Relaxed crystal structures

Ba6PtCu (R-3), relaxed in r2SCAN:
{"group": "R-3", "cell": {"a": 7.942, "c": 22.65}, "sites": [["Ba", "18f", 0.0079, 0.325, 0.0813], ["Pt", "3a", 0, 0, 0], ["Cu", "3b", 0, 0, 0.5]]}

Ba6PtCu (Amm2), relaxed in r2SCAN:
{"group": "Amm2", "cell": {"a": 11.527, "b": 4.348, "c": 14.971}, "sites": [["Ba", "2a", 0, 0, 0.397], ["Ba", "4c", 0.1666, 0, 0.1476], ["Ba", "2b", 0.5, 0, 0.5975], ["Ba", "4c", 0.3251, 0, 0.8578], ["Pt", "2a", 0, 0, 0.7499], ["Cu", "2b", 0.5, 0, 0.2566]]}

Zr2Ni2Cu (Immm), relaxed in r2SCAN:
{"group": "Immm", "cell": {"a": 4.028, "b": 5.099, "c": 7.516}, "sites": [["Zr", "4i", 0, 0, 0.2975], ["Ni", "4g", 0, 0.268, 0], ["Cu", "2b", 0, 0.5, 0.5]]}

Ba2TmCu3O7 (Pmmm), relaxed in r2SCAN:
{"group": "Pmmm", "cell": {"a": 3.797, "b": 3.855, "c": 11.609}, "sites": [["Ba", "2q", 0, 0, 0.3172], ["Tm", "1a", 0, 0, 0], ["Cu", "1h", 0.5, 0.5, 0.5], ["Cu", "2t", 0.5, 0.5, 0.1427], ["O", "1d", 0.5, 0, 0.5], ["O", "2r", 0, 0.5, 0.1186], ["O", "2s", 0.5, 0, 0.1192], ["O", "2t", 0.5, 0.5, 0.3404]]}

Ba2TmCu3O7 (Pmmm), relaxed in PBEsol:
{"group": "Pmmm", "cell": {"a": 3.767, "b": 3.845, "c": 11.474}, "sites": [["Ba", "2q", 0, 0, 0.3181], ["Tm", "1a", 0, 0, 0], ["Cu", "1h", 0.5, 0.5, 0.5], ["Cu", "2t", 0.5, 0.5, 0.1456], ["O", "1d", 0.5, 0, 0.5], ["O", "2r", 0, 0.5, 0.1188], ["O", "2s", 0.5, 0, 0.1202], ["O", "2t", 0.5, 0.5, 0.3381]]}

ZrPd6Cu (P4/mmm), relaxed in r2SCAN:
{"group": "P4/mmm", "cell": {"a": 5.558, "c": 3.922}, "sites": [["Zr", "1a", 0, 0, 0], ["Pd", "2f", 0, 0.5, 0], ["Pd", "4k", 0.2544, 0.2544, 0.5], ["Cu", "1c", 0.5, 0.5, 0]]}
